Relaxed crystal structures

La3NBr3 (I4132), relaxed in r2SCAN+rVV10:
{"group": "I4_132", "cell": {"a": 11.391}, "sites": [["La", "24g", 0.125, 0.1037, 0.3537], ["Br", "24h", 0.125, 0.3899, 0.8601], ["N", "8a", 0.125, 0.125, 0.125]]}

Ba3NF3 (R-3), relaxed in r2SCAN+rVV10:
{"group": "R-3", "cell": {"a": 7.429, "c": 19.936}, "sites": [["Ba", "18f", 0.3946, 0.0083, 0.0802], ["F", "18f", 0.7206, -0.0111, 0.118], ["N", "6c", 0, 0, 0.3326]]}

La3NTe3 (I4132), relaxed in r2SCAN:
{"group": "I4_132", "cell": {"a": 12.154}, "sites": [["La", "24g", 0.125, 0.1084, 0.3584], ["Te", "24h", 0.125, 0.3813, 0.8687], ["N", "8a", 0.125, 0.125, 0.125]]}

La3NTe3 (Pnma), relaxed in r2SCAN+rVV10:
{"group": "Pnma", "cell": {"a": 13.918, "b": 4.399, "c": 14.299}, "sites": [["La", "4c", 0.5666, 0.25, 0.6353], ["La", "4c", 0.7026, 0.25, 0.8603], ["La", "4c", 0.0329, 0.25, 0.3409], ["Te", "4c", 0.2741, 0.25, 0.313], ["Te", "4c", 0.5994, 0.25, 0.3933], ["Te", "4c", 0.373, 0.25, 0.9961], ["N", "4c", 0.5464, 0.25, 0.7937]]}

La3NTe3 (Pnma), relaxed in r2SCAN:
{"group": "Pnma", "cell": {"a": 14.035, "b": 4.42, "c": 14.399}, "sites": [["La", "4c", 0.5644, 0.25, 0.6361], ["La", "4c", 0.7001, 0.25, 0.8589], ["La", "4c", 0.0341, 0.25, 0.3412], ["Te", "4c", 0.2758, 0.25, 0.3134], ["Te", "4c", 0.5999, 0.25, 0.3927], ["Te", "4c", 0.374, 0.25, 0.9975], ["N", "4c", 0.5452, 0.25, 0.7936]]}

Y3NTe3 (Pnma), relaxed in r2SCAN+rVV10:
{"group": "Pnma", "cell": {"a": 13.55, "b": 4.118, "c": 13.728}, "sites": [["Y", "4c", 0.5526, 0.25, 0.6352], ["Y", "4c", 0.6856, 0.25, 0.8499], ["Y", "4c", 0.0395, 0.25, 0.34], ["Te", "4c", 0.28, 0.25, 0.3209], ["Te", "4c", 0.6066, 0.25, 0.3998], ["Te", "4c", 0.376, 0.25, 0.0026], ["N", "4c", 0.5324, 0.25, 0.7927]]}

Gd3NTe3 (Pnma), relaxed in r2SCAN+rVV10:
{"group": "Pnma", "cell": {"a": 13.595, "b": 4.165, "c": 13.799}, "sites": [["Gd", "4c", 0.5547, 0.25, 0.6353], ["Gd", "4c", 0.6902, 0.25, 0.8518], ["Gd", "4c", 0.0388, 0.25, 0.3404], ["Te", "4c", 0.2796, 0.25, 0.3209], ["Te", "4c", 0.6063, 0.25, 0.3969], ["Te", "4c", 0.3758, 0.25, 0.0016], ["N", "4c", 0.5356, 0.25, 0.7931]]}

Gd3NTe3 (Pnma), relaxed in r2SCAN:
{"group": "Pnma", "cell": {"a": 13.708, "b": 4.189, "c": 13.886}, "sites": [["Gd", "4c", 0.5542, 0.25, 0.6359], ["Gd", "4c", 0.688, 0.25, 0.8514], ["Gd", "4c", 0.039, 0.25, 0.3403], ["Te", "4c", 0.2804, 0.25, 0.32], ["Te", "4c", 0.605, 0.25, 0.3965], ["Te", "4c", 0.3761, 0.25, 0.0022], ["N", "4c", 0.5351, 0.25, 0.7932]]}

Gd3NTe3 (P21/c), relaxed in r2SCAN+rVV10:
{"group": "P2_1/c", "cell": {"a": 8.174, "b": 12.022, "c": 8.665, "beta": 109.21}, "sites": [["Gd", "4e", 0.1027, 0.0227, 0.3588], ["Gd", "4e", 0.2699, 0.7072, 0.1624], ["Gd", "4e", 0.3396, 0.0912, 0.795], ["N", "4e", 0.173, 0.5334, 0.1239], ["Te", "4e", 0.0064, 0.2338, 0.6833], ["Te", "4e", 0.2749, 0.5227, 0.5809], ["Te", "4e", 0.4535, 0.1865, 0.512]]}

Gd3NTe3 (Cmce), relaxed in r2SCAN+rVV10:
{"group": "Cmce", "cell": {"a": 18.55, "b": 6.785, "c": 12.23}, "sites": [["Gd", "8f", 0, 0.1945, 0.0853], ["Gd", "16g", 0.1522, 0.182, 0.8906], ["N", "8d", 0.0824, 0, 0], ["Te", "8f", 0, 0.1398, 0.3405], ["Te", "16g", 0.1772, 0.1697, 0.6325]]}

Gd3NSe3 (Pnma), relaxed in r2SCAN+rVV10:
{"group": "Pnma", "cell": {"a": 12.579, "b": 3.985, "c": 13.123}, "sites": [["Gd", "4c", 0.566, 0.25, 0.6317], ["Gd", "4c", 0.7063, 0.25, 0.8595], ["Gd", "4c", 0.0425, 0.25, 0.3486], ["Se", "4c", 0.2758, 0.25, 0.3123], ["Se", "4c", 0.5959, 0.25, 0.3956], ["Se", "4c", 0.37, 0.25, 0.0045], ["N", "4c", 0.5387, 0.25, 0.7963]]}

La3NTe3 (Cmce), relaxed in r2SCAN+rVV10:
{"group": "Cmce", "cell": {"a": 19.39, "b": 6.814, "c": 12.977}, "sites": [["La", "8f", 0, 0.1925, 0.0912], ["La", "16g", 0.1535, 0.1828, 0.8904], ["N", "8d", 0.0832, 0, 0], ["Te", "8f", 0, 0.1593, 0.3425], ["Te", "16g", 0.1763, 0.1777, 0.6338]]}

La3NTe3 (Pnma), relaxed in r2SCAN+rVV10:
{"group": "Pnma", "cell": {"a": 13.077, "b": 19.434, "c": 6.745}, "sites": [["La", "4c", 0.9702, 0.25, 0.1686], ["La", "4c", 0.7771, 0.25, 0.8036], ["La", "8d", 0.769, 0.4034, 0.1804], ["La", "8d", 0.9754, 0.4042, 0.7901], ["Te", "4c", 0.2228, 0.25, 0.1659], ["Te", "4c", 0.5284, 0.25, 0.8528], ["Te", "8d", 0.5165, 0.4255, 0.2106], ["Te", "8d", 0.2283, 0.4273, 0.8202], ["N", "8d", 0.8725, 0.3333, -0.0159]]}

La3NTe3 (C2/m), relaxed in r2SCAN+rVV10:
{"group": "C2/m", "cell": {"a": 8.798, "b": 13.01, "c": 7.903, "beta": 102.78}, "sites": [["La", "4i", 0.1031, 0, 0.8369], ["La", "8j", 0.2951, 0.1445, 0.2803], ["Te", "4g", 0, 0.2524, 0], ["Te", "4h", 0, 0.1634, 0.5], ["Te", "4i", 0.6104, 0, 0.3458], ["N", "4i", 0.1692, 0, 0.1508]]}

La3NTe3 (P-1), relaxed in r2SCAN+rVV10:
{"group": "P-1", "cell": {"a": 7.653, "b": 8.038, "c": 7.908, "alpha": 96.77, "beta": 97.74, "gamma": 112.54}, "sites": [["La", "2i", 0.1408, 0.0837, 0.8428], ["La", "2i", 0.1446, 0.4395, 0.2656], ["La", "2i", 0.4306, 0.1515, 0.2991], ["Te", "2i", 0.7126, 0.2384, -0.0066], ["Te", "2i", 0.8427, 0.1712, 0.5121], ["Te", "2i", 0.6218, 0.597, 0.3445], ["N", "2i", 0.1578, 0.1671, 0.149]]}
